Relaxed structures from a DFT study of N on O's site in amorphous In-Ga oxide (In:Ga = 3:1)

They can include metastable forms and reference structures, such as a clean host or a free molecule. Learned potentials proposed many of the starting structures, and made any amorphous part.

A periodic cell (Ga18In54NO107, charge +1), relaxed in r2SCAN:
180
Lattice="13.3473 0 0 0 13.3473 0 0 0 13.3473" pbc="T T T"
In 8.447 12.267 0.037
O 10.385 0.361 0.29
O 3.689 4.885 0.257
Ga 5.568 5.229 0.412
In 7.793 7.356 0.404
In 9.815 4.454 0.644
O 5.931 3.406 0.662
O 7.269 0.509 0.771
O 4.354 0.706 0.782
In 3.788 2.743 0.783
In 10.442 9.968 0.801
O 1.898 1.654 0.892
In 0.352 10.967 0.94
In 1.914 5.818 1.132
O 9.398 6.342 1.139
O 7.01 11.044 1.116
In 3.057 9.113 1.218
O 0.051 6.856 1.354
O 6.184 6.576 1.471
In 0.124 2.529 1.61
O 11.542 3.894 1.598
In 2.633 13.164 1.661
O 8.943 8.768 1.757
O 9.569 11.686 1.822
In 7.505 2.226 1.894
O 5.051 9.324 1.975
O 3.238 11.17 2.007
O 3.117 7.174 2.24
O 11.977 10.092 2.185
Ga 10.446 13.339 2.247
O 1.273 9.438 2.301
O 11.907 1.294 2.462
O 1.057 4.386 2.454
O 0.8 12.288 2.538
O 8.575 3.969 2.749
Ga 9.596 7.306 2.76
O 9.17 1.204 2.879
O 3.718 3.048 2.906
In 12.507 5.341 2.889
In 12.96 8.307 2.941
In 8.052 10.427 2.868
In 5.085 11.264 3.006
In 5.508 7.596 3.139
O 11.309 7.069 3.215
In 10.467 2.75 3.361
O 1.063 1.837 3.491
O 3.969 13.296 3.493
Ga 4.578 1.692 3.735
O 6.404 1.742 3.68
In 1.867 10.852 3.805
O 6.851 11.865 3.822
O 11.356 12.492 3.76
In 13.172 0.279 3.943
Ga 7.649 5.141 3.924
O 6.869 9.01 3.939
Ga 11.42 10.701 3.968
O 5.865 5.621 4.051
O 8.461 6.804 4.073
In 2.43 7.118 4.206
In 2.054 3.442 4.273
O 11.93 3.854 4.263
O 0.4 6.651 4.269
O 9.686 10.041 4.265
O 12.826 9.684 4.638
O 3.851 10.914 4.781
O 4.297 7.75 4.932
In 7.096 0.208 4.98
O 2.813 5.249 5.133
O 2.032 9.084 5.109
O 1.466 12.488 5.169
O 3.84 1.778 5.514
O 10.111 2.14 5.588
O 8.007 4.507 5.603
In 3.551 12.902 5.648
In 7.541 8.208 5.697
Ga 3.958 9.388 5.834
Ga 9.318 10.931 5.841
O 12.473 0.791 5.893
In 4.777 5.677 5.886
O 8.737 12.665 5.922
O 0.794 3.582 6.14
Ga 8.571 2.904 6.179
In 12.069 3.021 6.19
In 0.302 5.73 6.22
Ga 0.5 9.22 6.15
O 11.026 11.281 6.369
O 5.537 12.884 6.361
O 7.188 1.73 6.532
O 11.637 5.335 6.548
O 5.735 9.547 6.561
In 10.601 0.146 6.653
O 6.33 6.881 6.785
O 8.303 9.887 6.935
In 0.455 12.692 6.988
O 0.359 7.681 7.113
In 5.032 2.162 7.168
O 8.992 7.087 7.18
O 5.474 4.217 7.368
O 0.344 10.557 7.378
In 7.663 5.39 7.545
Ga 10.74 6.53 7.531
In 6.465 11.299 7.489
O 3.347 9.305 7.615
O 3.864 6.463 7.759
O 2.645 12.384 7.791
O 8.687 3.505 7.941
O 0.944 1.114 8.079
O 0.864 5.28 8.201
In 5.203 8.238 8.217
O 11.198 8.271 8.213
In 11.767 10.63 8.245
O 11.856 2.657 8.262
In 1.317 3.242 8.342
O 12.084 12.721 8.296
O 9.683 0.712 8.498
O 3.212 2.221 8.582
In 7.771 1.495 8.711
Ga 2.307 6.264 8.716
In 8.986 8.709 8.679
Ga 3.221 10.801 8.687
O 5.739 1.402 8.975
O 5 11.168 9.027
O 7.406 12.507 8.995
Ga 2.389 0.417 9.082
O 10.439 5.569 9.136
In 13.148 8.029 9.174
O 7.011 8.723 9.24
In 10.267 3.483 9.339
In 4.973 5.22 9.27
O 9.972 10.555 9.43
In 12.623 1.023 9.489
O 7.009 5.722 9.474
O 1.727 7.636 9.73
O 2.911 4.852 9.809
In 9.382 12.496 9.917
O 12.656 9.924 10.144
O 4.705 7.405 10.212
In 5.641 12.766 10.239
O 0.483 2.679 10.334
O 2.463 10.316 10.277
O 0.912 13.157 10.446
O 3.574 0.205 10.495
In 4.349 2.214 10.468
O 8.449 2.663 10.452
O 9.529 7.823 10.681
Ga 10.695 6.376 10.758
In 6.809 7.313 10.807
O 11.156 0.465 10.935
O 5.241 4.019 10.933
O 12.437 6.962 10.875
In 2.992 8.39 11.176
In 10.786 9.546 11.207
In 0.872 11.159 11.328
N 11.017 3.542 11.444
O 8.465 13.302 11.545
O 5.95 1.412 11.661
Ga 12.88 3.263 11.829
In 2.399 4.69 11.773
In 6.981 3.405 11.874
In 9.604 1.686 11.996
O 2.973 2.623 12.021
O 10.497 4.872 11.954
In 1.717 0.903 12.167
O 5.782 11.991 12.187
O 6.92 5.669 12.449
O 7.059 8.633 12.378
O 9.576 10.729 12.417
O 1.977 6.775 12.466
Ga 11.892 0.03 12.617
In 13.319 7.651 12.707
O 12.443 11.644 12.701
O 12.988 1.565 12.813
O 4.011 9.142 12.757
O 1.069 9.506 12.804
O 0.636 4.295 12.87
O 11.468 8.609 12.942
Ga 5.778 0.28 13.106
O 1.719 12.338 13.106
In 5.78 10.086 13.159
O 8.564 2.973 13.335

A periodic cell (Ga18In54NO107, charge +1), relaxed in HSE06:
180
Lattice="13.3473 0 0 0 13.3473 0 0 0 13.3473" pbc="T T T"
In 8.488 12.268 0.039
O 10.411 0.372 0.28
O 3.673 4.865 0.271
Ga 5.553 5.219 0.423
In 7.757 7.331 0.409
In 9.834 4.449 0.62
O 5.924 3.401 0.673
O 7.284 0.499 0.764
O 4.365 0.706 0.788
In 3.79 2.732 0.807
In 10.426 9.932 0.789
O 1.907 1.649 0.922
In 0.366 10.976 0.931
O 7.09 10.987 1.048
In 1.903 5.836 1.12
O 9.339 6.303 1.149
O 0.054 6.867 1.341
In 3.087 9.114 1.261
O 6.136 6.591 1.467
In 0.127 2.523 1.617
O 11.534 3.904 1.603
In 2.658 13.147 1.657
O 8.946 8.741 1.754
O 9.6 11.677 1.811
In 7.516 2.201 1.908
O 5.067 9.332 2.019
O 3.247 11.162 2.035
O 11.985 10.073 2.14
O 3.082 7.179 2.244
Ga 10.471 13.34 2.231
O 1.276 9.452 2.292
O 1.044 4.395 2.431
O 11.921 1.305 2.462
O 0.819 12.29 2.533
O 9.2 1.208 2.849
O 8.556 3.937 2.78
Ga 9.593 7.279 2.752
In 8.052 10.421 2.846
O 3.714 3.018 2.933
In 12.501 5.336 2.894
In 12.971 8.301 2.921
In 5.06 11.248 3.066
O 11.318 7.065 3.166
In 5.539 7.601 3.166
In 10.463 2.751 3.358
O 1.028 1.877 3.514
O 3.953 13.282 3.511
O 6.403 1.692 3.679
O 11.399 12.481 3.719
Ga 4.579 1.667 3.761
In 1.859 10.856 3.807
O 6.847 11.869 3.762
In 13.184 0.284 3.937
Ga 7.663 5.129 3.95
Ga 11.415 10.692 3.894
O 6.91 8.995 3.953
O 5.886 5.639 4.066
O 8.488 6.783 4.087
In 2.034 3.479 4.244
In 2.424 7.112 4.208
O 9.689 10.073 4.249
O 11.889 3.874 4.271
O 0.401 6.636 4.274
O 12.791 9.666 4.613
O 3.826 10.899 4.805
O 4.283 7.751 4.924
In 7.076 0.172 4.996
O 2.841 5.245 5.106
O 2.005 9.078 5.099
O 1.468 12.488 5.173
O 3.891 1.716 5.556
O 10.098 2.146 5.598
O 7.992 4.495 5.631
In 7.551 8.202 5.714
In 3.556 12.883 5.672
Ga 3.94 9.37 5.848
Ga 9.323 10.941 5.833
O 12.458 0.785 5.879
In 4.782 5.686 5.885
O 8.755 12.677 5.866
O 0.772 3.6 6.127
Ga 0.465 9.221 6.131
Ga 8.558 2.892 6.201
In 12.059 3.019 6.181
In 0.281 5.743 6.237
O 5.555 12.789 6.34
O 10.997 11.313 6.417
O 7.175 1.717 6.545
O 11.638 5.345 6.577
O 5.722 9.52 6.572
In 10.592 0.155 6.659
O 6.337 6.875 6.777
O 8.302 9.889 6.921
In 0.447 12.705 6.977
O 0.335 7.694 7.114
In 5.04 2.185 7.192
O 8.989 7.091 7.197
O 0.314 10.569 7.344
O 5.452 4.225 7.364
Ga 10.739 6.544 7.549
In 6.449 11.255 7.511
In 7.665 5.4 7.552
O 3.341 9.299 7.62
O 3.883 6.466 7.774
O 2.638 12.384 7.8
O 8.667 3.505 7.962
O 0.952 1.124 8.067
O 11.783 2.623 8.235
O 0.939 5.275 8.171
In 5.203 8.227 8.222
O 11.197 8.275 8.221
In 1.336 3.243 8.314
In 11.766 10.667 8.257
O 12.111 12.743 8.302
O 9.631 0.651 8.488
O 3.211 2.237 8.603
In 7.764 1.501 8.727
Ga 2.329 6.289 8.744
In 8.991 8.716 8.684
Ga 3.204 10.792 8.688
O 5.742 1.392 8.973
O 4.981 11.14 9.032
O 7.366 12.466 9.018
Ga 2.382 0.423 9.087
O 10.437 5.573 9.146
In 13.154 8.065 9.171
O 7.017 8.716 9.233
In 10.26 3.499 9.346
In 4.974 5.203 9.266
O 9.971 10.56 9.43
In 12.629 1.048 9.476
O 6.978 5.758 9.458
O 1.725 7.663 9.734
O 2.94 4.904 9.854
In 9.329 12.469 9.91
O 12.651 9.948 10.13
O 4.689 7.452 10.219
In 5.612 12.733 10.236
O 0.452 2.721 10.28
O 2.449 10.326 10.282
O 3.597 0.197 10.469
In 4.358 2.192 10.483
O 8.447 2.656 10.46
O 0.936 13.197 10.462
O 9.561 7.842 10.666
Ga 10.716 6.394 10.753
In 6.769 7.325 10.804
O 11.175 0.523 10.931
O 5.272 3.983 10.896
O 12.451 6.989 10.865
In 2.983 8.412 11.198
In 10.801 9.547 11.196
In 0.881 11.186 11.331
N 11.014 3.57 11.438
O 8.497 13.293 11.555
O 5.955 1.409 11.674
Ga 12.881 3.276 11.8
In 2.404 4.684 11.788
In 6.974 3.384 11.894
O 10.524 4.88 11.948
In 9.612 1.69 11.986
O 2.973 2.608 12.026
In 1.718 0.907 12.201
O 5.758 11.99 12.185
O 7.041 8.607 12.383
O 9.624 10.739 12.411
O 6.882 5.663 12.453
O 1.98 6.788 12.472
Ga 11.908 0.061 12.595
In 13.326 7.67 12.7
O 12.5 11.696 12.686
O 13.013 1.593 12.806
O 0.637 4.31 12.832
O 4 9.169 12.787
O 1.043 9.529 12.781
O 11.468 8.603 12.924
Ga 5.789 0.273 13.109
In 5.787 10.091 13.145
O 1.758 12.348 13.114
O 8.574 2.977 13.329

A periodic cell (Ga18In54NO107, net moment 1 μB), relaxed in r2SCAN:
180
Lattice="13.3473 0 0 0 13.3473 0 0 0 13.3473" pbc="T T T"
In 10.157 4.418 0.029
In 8.514 12.146 0.127
O 10.276 0.196 0.334
O 3.658 4.847 0.298
In 7.977 7.025 0.294
Ga 5.545 5.141 0.521
O 7.317 0.584 0.593
O 4.352 0.624 0.819
O 1.881 1.616 0.847
In 3.777 2.691 0.833
O 5.814 3.363 0.933
In 10.395 9.771 0.884
In 0.288 10.942 0.868
In 1.892 5.802 1.149
In 3.063 9.082 1.239
O 6.911 11.131 1.235
O 9.448 5.983 1.291
O 0.014 6.833 1.338
O 11.561 3.866 1.485
In 0.089 2.522 1.558
O 6.355 6.418 1.573
In 2.588 13.117 1.644
O 8.906 8.577 1.771
In 7.441 2.323 1.906
O 9.543 11.546 1.919
O 5.061 9.27 2.002
O 3.259 11.138 2
O 3.121 7.141 2.248
O 1.253 9.43 2.241
O 11.977 10.056 2.184
Ga 10.411 13.291 2.244
O 11.856 1.287 2.433
O 1.026 4.388 2.468
O 0.765 12.249 2.494
O 9.11 1.161 2.833
In 12.45 5.327 2.835
Ga 9.573 7.111 2.775
In 8.034 10.317 2.902
O 3.641 3.021 2.952
O 8.459 3.823 3.026
In 12.968 8.28 2.952
In 5.102 11.277 3.01
In 5.548 7.522 3.126
In 10.387 2.776 3.25
O 11.306 7.061 3.247
O 1.029 1.831 3.435
O 3.92 13.278 3.493
O 6.336 1.649 3.623
Ga 4.525 1.673 3.76
In 1.846 10.836 3.776
O 11.345 12.467 3.751
In 13.142 0.28 3.889
O 6.867 11.779 3.915
Ga 7.584 5.116 4.002
O 6.848 8.952 3.971
Ga 11.418 10.671 3.979
O 5.802 5.582 4.128
O 8.437 6.76 4.138
O 11.844 3.868 4.207
In 2.444 7.083 4.217
In 1.988 3.449 4.261
O 0.408 6.641 4.264
O 9.693 9.983 4.287
O 12.853 9.676 4.635
O 3.838 10.909 4.759
In 7.117 0.218 4.938
O 4.307 7.73 4.937
O 2.04 9.066 5.072
O 1.466 12.49 5.121
O 2.782 5.237 5.195
O 3.825 1.759 5.548
O 10.103 2.169 5.575
In 3.561 12.882 5.65
O 7.968 4.588 5.717
In 7.54 8.178 5.726
O 12.489 0.83 5.846
Ga 3.96 9.383 5.798
Ga 9.318 10.957 5.804
O 8.766 12.698 5.886
In 4.756 5.691 5.957
O 0.747 3.586 6.108
Ga 8.589 2.974 6.173
In 12.021 3.06 6.151
In 0.325 5.738 6.231
Ga 0.535 9.2 6.154
O 11.041 11.277 6.31
O 5.56 12.89 6.325
O 7.187 1.793 6.463
O 5.725 9.554 6.537
In 10.629 0.163 6.572
O 11.647 5.353 6.579
O 6.318 6.892 6.884
O 8.279 9.945 6.906
In 0.48 12.715 6.937
O 0.423 7.669 7.138
In 5.002 2.213 7.189
O 8.972 7.161 7.202
O 0.385 10.58 7.334
O 5.49 4.259 7.447
In 6.476 11.322 7.437
Ga 10.711 6.552 7.532
In 7.699 5.437 7.633
O 3.321 9.335 7.578
O 3.841 6.479 7.811
O 2.689 12.403 7.762
O 0.986 1.101 8.05
O 8.736 3.539 7.968
O 11.238 8.298 8.12
O 0.905 5.242 8.218
In 5.159 8.3 8.203
In 11.811 10.634 8.186
O 12.102 12.739 8.211
O 11.968 2.715 8.288
In 1.289 3.203 8.312
O 9.72 0.828 8.393
In 7.771 1.493 8.571
O 3.233 2.259 8.62
In 8.985 8.87 8.645
Ga 3.234 10.821 8.671
Ga 2.296 6.266 8.784
O 5.77 1.38 8.923
O 7.46 12.535 8.923
O 5.031 11.14 8.996
Ga 2.459 0.446 9.066
O 10.328 5.603 9.141
In 13.068 7.957 9.198
O 6.976 8.831 9.203
In 4.979 5.266 9.326
In 10.349 3.459 9.394
O 10.046 10.683 9.378
In 12.662 0.981 9.477
O 7.101 5.83 9.627
O 1.649 7.62 9.791
In 9.508 12.639 9.827
O 2.974 4.924 9.917
O 12.692 9.919 10.097
O 4.667 7.489 10.192
O 2.49 10.333 10.265
In 5.735 12.644 10.275
O 0.598 2.602 10.358
O 8.479 2.679 10.393
O 0.973 13.14 10.39
O 3.641 0.187 10.47
In 4.53 2.156 10.517
O 9.574 8.17 10.524
Ga 10.433 6.562 10.73
O 11.157 0.345 10.804
O 5.551 3.904 10.771
In 6.691 7.596 10.847
O 12.277 6.87 10.883
In 2.901 8.426 11.228
In 10.862 9.742 11.229
In 7.546 4.419 11.27
In 0.862 11.168 11.28
N 11.16 3.674 11.482
O 8.384 12.952 11.507
O 6.035 1.068 11.617
Ga 12.941 3.151 11.819
In 2.409 4.614 11.831
O 9.249 5.757 11.913
O 3.102 2.574 12.027
In 1.737 0.876 12.125
In 8.147 1.523 12.137
O 5.662 11.777 12.232
O 6.53 5.863 12.417
Ga 11.694 0.044 12.543
O 1.912 6.709 12.478
O 7.208 8.6 12.54
O 9.547 10.598 12.546
O 12.411 11.65 12.595
In 13.285 7.601 12.666
O 1.073 9.462 12.71
O 12.938 1.477 12.774
O 4.057 8.976 12.799
O 0.675 4.152 12.927
O 11.483 8.601 12.902
O 1.712 12.3 13.078
Ga 5.695 0.037 13.153
O 8.409 3.256 13.236
In 5.823 9.939 13.305

A periodic cell (Ga18In54NO107, net moment 1 μB), relaxed in HSE06:
180
Lattice="13.3473 0 0 0 13.3473 0 0 0 13.3473" pbc="T T T"
In 10.135 4.413 0.019
In 8.549 12.152 0.127
O 10.315 0.178 0.334
O 3.646 4.828 0.31
In 7.941 7.016 0.299
Ga 5.538 5.127 0.529
O 7.319 0.582 0.593
O 4.356 0.625 0.823
O 1.882 1.614 0.878
In 3.773 2.682 0.861
In 10.394 9.758 0.861
In 0.31 10.949 0.87
O 5.802 3.358 0.969
In 1.885 5.823 1.137
O 6.98 11.087 1.177
O 9.41 5.977 1.276
O 0.018 6.845 1.326
In 3.083 9.084 1.274
O 11.55 3.879 1.471
In 0.086 2.524 1.565
O 6.307 6.444 1.557
In 2.61 13.104 1.648
O 8.918 8.574 1.762
In 7.433 2.303 1.927
O 9.57 11.538 1.914
O 5.076 9.278 2.024
O 3.268 11.131 2.027
O 11.987 10.036 2.144
O 1.26 9.443 2.245
Ga 10.436 13.297 2.232
O 3.088 7.15 2.253
O 11.872 1.301 2.433
O 1.016 4.403 2.444
O 0.787 12.253 2.498
O 9.14 1.182 2.789
In 12.444 5.323 2.824
Ga 9.574 7.103 2.758
In 12.979 8.274 2.939
In 8.043 10.323 2.883
O 3.633 2.991 2.982
O 8.443 3.81 3.034
In 5.576 7.535 3.147
In 5.083 11.256 3.054
In 10.385 2.786 3.235
O 11.314 7.055 3.198
O 0.993 1.875 3.457
O 3.909 13.265 3.512
O 6.336 1.611 3.638
O 11.385 12.46 3.714
Ga 4.525 1.65 3.789
In 1.845 10.842 3.784
O 6.86 11.793 3.849
In 13.153 0.289 3.886
Ga 11.412 10.664 3.901
Ga 7.601 5.114 4.022
O 6.886 8.948 3.98
O 5.828 5.612 4.143
O 8.461 6.75 4.136
In 1.968 3.489 4.236
O 11.809 3.887 4.201
In 2.438 7.087 4.221
O 0.411 6.634 4.269
O 9.699 10.012 4.276
O 12.817 9.661 4.614
O 3.823 10.895 4.779
O 4.295 7.738 4.93
In 7.087 0.183 4.968
O 2.016 9.067 5.071
O 1.474 12.49 5.13
O 2.809 5.239 5.166
O 3.877 1.701 5.589
O 10.098 2.175 5.589
O 7.964 4.573 5.733
In 7.543 8.178 5.738
In 3.57 12.863 5.675
O 12.477 0.823 5.834
Ga 3.95 9.373 5.816
Ga 9.326 10.966 5.8
O 8.779 12.707 5.835
In 4.76 5.707 5.954
In 12.013 3.06 6.136
O 0.728 3.607 6.091
Ga 0.497 9.202 6.137
Ga 8.58 2.959 6.193
In 0.302 5.752 6.243
O 5.575 12.798 6.32
O 11.014 11.312 6.361
O 7.179 1.779 6.478
In 10.622 0.17 6.578
O 11.646 5.362 6.594
O 5.719 9.534 6.551
O 6.326 6.888 6.878
O 8.283 9.945 6.896
In 0.475 12.724 6.927
O 0.395 7.68 7.138
In 5.001 2.243 7.215
O 8.971 7.159 7.209
O 0.354 10.588 7.305
O 5.468 4.272 7.436
Ga 10.713 6.56 7.545
In 6.471 11.282 7.48
In 7.702 5.442 7.632
O 3.325 9.331 7.589
O 3.86 6.481 7.829
O 2.688 12.398 7.773
O 0.994 1.104 8.041
O 8.72 3.541 7.981
O 11.234 8.299 8.133
O 0.97 5.233 8.187
In 5.16 8.291 8.21
In 11.81 10.671 8.201
O 12.132 12.758 8.215
O 11.91 2.691 8.264
In 1.299 3.199 8.287
O 9.681 0.775 8.387
In 7.763 1.482 8.581
O 3.227 2.273 8.635
In 8.993 8.876 8.637
Ga 3.228 10.815 8.68
Ga 2.313 6.278 8.808
O 5.772 1.402 8.921
O 5.022 11.11 9.018
O 7.429 12.514 8.96
Ga 2.458 0.45 9.071
O 10.335 5.601 9.144
In 13.074 7.991 9.198
O 6.987 8.812 9.189
In 4.983 5.25 9.322
In 10.341 3.47 9.393
O 10.042 10.688 9.381
In 12.668 0.997 9.469
O 7.083 5.827 9.621
O 1.647 7.633 9.795
In 9.498 12.63 9.848
O 3 4.966 9.96
O 12.683 9.939 10.091
O 4.668 7.523 10.202
O 0.555 2.639 10.306
O 2.47 10.334 10.268
In 5.708 12.623 10.286
O 3.675 0.178 10.435
O 8.474 2.678 10.394
O 1 13.174 10.413
In 4.533 2.142 10.529
O 9.574 8.167 10.508
Ga 10.439 6.566 10.725
O 11.179 0.327 10.787
O 5.561 3.884 10.75
In 6.686 7.593 10.831
O 12.279 6.902 10.872
In 2.898 8.439 11.241
In 10.859 9.717 11.21
In 7.547 4.419 11.26
In 0.868 11.187 11.289
N 11.151 3.671 11.48
O 8.412 12.974 11.529
O 6.029 1.052 11.621
Ga 12.941 3.161 11.799
In 2.419 4.605 11.846
O 9.253 5.747 11.894
O 3.093 2.552 12.031
In 8.111 1.533 12.134
In 1.725 0.878 12.166
O 5.645 11.774 12.24
O 6.531 5.834 12.425
Ga 11.712 0.048 12.526
O 1.909 6.716 12.482
O 7.181 8.572 12.532
O 9.595 10.621 12.53
O 12.469 11.682 12.603
In 13.286 7.617 12.66
O 1.052 9.477 12.7
O 12.955 1.489 12.755
O 4.034 9.011 12.821
O 0.68 4.154 12.897
O 11.479 8.595 12.883
O 1.747 12.307 13.092
Ga 5.7 0.029 13.162
O 8.397 3.256 13.22
In 5.824 9.938 13.298

A periodic cell (Ga18In54NO107, charge -1), relaxed in r2SCAN:
180
Lattice="13.3473 0 0 0 13.3473 0 0 0 13.3473" pbc="T T T"
In 10.208 4.484 0.015
In 8.427 12.247 0.062
O 10.373 0.295 0.26
O 3.621 4.838 0.29
In 7.998 6.992 0.279
Ga 5.5 5.159 0.533
O 7.282 0.536 0.716
O 4.345 0.615 0.742
In 3.786 2.676 0.802
In 10.381 9.867 0.838
O 1.9 1.596 0.855
O 5.815 3.382 0.894
In 0.335 10.906 0.879
In 1.885 5.81 1.151
O 9.462 5.998 1.324
O 13.342 6.84 1.339
In 3.099 9.072 1.258
O 6.93 11.076 1.258
In 0.126 2.545 1.533
O 11.567 3.889 1.511
O 6.336 6.444 1.555
In 2.624 13.107 1.622
In 7.481 2.319 1.802
O 8.942 8.616 1.759
O 9.551 11.634 1.832
O 5.075 9.257 2.015
O 3.279 11.131 1.999
O 3.114 7.136 2.248
O 1.269 9.419 2.239
O 11.974 10.06 2.168
Ga 10.438 13.326 2.212
O 11.892 1.303 2.403
O 1.036 4.407 2.481
O 0.792 12.247 2.487
O 9.156 1.189 2.796
Ga 9.582 7.153 2.781
O 3.656 3.025 2.93
In 12.453 5.333 2.856
In 12.96 8.288 2.947
In 8.065 10.341 2.89
O 8.453 3.823 3.007
In 5.144 11.287 2.981
In 5.592 7.531 3.146
In 10.391 2.809 3.229
O 11.309 7.07 3.285
O 1.032 1.856 3.444
O 3.957 13.286 3.469
O 6.375 1.686 3.617
Ga 4.565 1.688 3.729
O 11.369 12.478 3.708
In 1.868 10.842 3.77
In 13.153 0.296 3.869
O 6.892 11.79 3.926
Ga 7.601 5.103 4.007
O 6.876 8.974 3.987
Ga 11.437 10.691 3.974
O 5.819 5.592 4.135
O 8.434 6.766 4.131
O 11.831 3.881 4.227
In 2.456 7.084 4.221
In 2.016 3.447 4.268
O 0.418 6.654 4.27
O 9.706 10.018 4.259
O 12.869 9.689 4.623
O 3.859 10.914 4.747
In 7.121 0.244 4.937
O 4.318 7.736 4.941
O 2.05 9.075 5.068
O 1.472 12.5 5.111
O 2.8 5.235 5.192
O 3.829 1.775 5.515
O 10.091 2.164 5.589
In 3.563 12.897 5.621
O 7.959 4.583 5.731
In 7.534 8.17 5.74
O 12.47 0.822 5.831
Ga 3.972 9.393 5.796
Ga 9.312 10.966 5.792
O 8.762 12.704 5.886
In 4.766 5.686 5.965
O 0.738 3.597 6.115
Ga 0.543 9.21 6.148
Ga 8.585 2.969 6.208
In 12.007 3.057 6.158
In 0.308 5.744 6.231
O 11.044 11.276 6.28
O 5.551 12.899 6.314
O 7.191 1.785 6.504
In 10.602 0.182 6.606
O 11.633 5.37 6.578
O 5.723 9.554 6.562
O 6.311 6.886 6.901
O 8.281 9.946 6.897
In 0.451 12.722 6.915
O 0.417 7.681 7.131
In 5.008 2.202 7.165
O 8.955 7.157 7.212
O 0.375 10.591 7.324
In 6.453 11.337 7.446
O 5.47 4.25 7.454
Ga 10.702 6.569 7.531
O 3.312 9.334 7.571
In 7.687 5.42 7.668
O 2.656 12.406 7.745
O 3.828 6.47 7.822
O 0.928 1.108 8.044
O 8.757 3.554 7.982
O 11.23 8.317 8.106
O 0.872 5.26 8.223
In 5.14 8.286 8.224
In 11.792 10.637 8.167
O 12.071 12.743 8.196
O 11.911 2.718 8.284
In 1.253 3.214 8.329
O 9.67 0.769 8.436
O 3.191 2.247 8.595
In 8.96 8.87 8.641
In 7.752 1.527 8.681
Ga 3.204 10.825 8.657
Ga 2.281 6.258 8.795
O 5.726 1.359 8.893
Ga 2.388 0.445 9.038
O 4.99 11.165 8.996
O 7.418 12.48 8.973
O 10.344 5.649 9.154
In 13.056 7.956 9.192
O 6.96 8.784 9.218
In 4.956 5.241 9.351
O 10.027 10.674 9.36
In 12.599 0.989 9.473
In 10.355 3.54 9.459
O 7.08 5.733 9.664
O 1.638 7.623 9.792
O 2.929 4.907 9.926
In 9.406 12.58 9.87
O 12.674 9.921 10.08
O 4.66 7.458 10.213
O 0.52 2.626 10.344
O 2.489 10.311 10.256
In 5.684 12.648 10.298
O 8.488 2.681 10.392
O 0.862 13.101 10.386
O 3.482 0.178 10.49
In 4.459 2.129 10.492
O 9.554 8.183 10.519
O 5.462 3.876 10.803
Ga 10.411 6.578 10.76
In 6.715 7.495 10.843
O 11.138 0.299 10.854
O 12.258 6.898 10.888
In 2.889 8.404 11.245
In 10.841 9.746 11.213
In 0.857 11.132 11.258
In 7.441 4.18 11.431
O 5.901 1.026 11.515
O 8.47 13.273 11.544
N 10.987 3.347 11.591
Ga 12.812 3.064 11.831
In 2.297 4.563 11.827
O 9.238 5.795 11.95
O 3.044 2.574 12.014
In 1.772 0.823 12.099
In 9.476 1.69 12.06
O 5.838 11.783 12.254
O 6.538 5.794 12.431
O 1.86 6.661 12.47
O 7.207 8.548 12.522
O 9.528 10.71 12.48
Ga 11.844 13.283 12.543
O 12.408 11.534 12.623
In 13.248 7.602 12.67
O 1.08 9.419 12.683
O 13.034 1.365 12.76
O 4.06 8.989 12.799
O 0.571 4.071 12.944
O 11.438 8.619 12.897
Ga 5.78 0.15 13.099
O 1.708 12.247 13.063
O 8.505 3.188 13.252
In 5.858 9.926 13.285
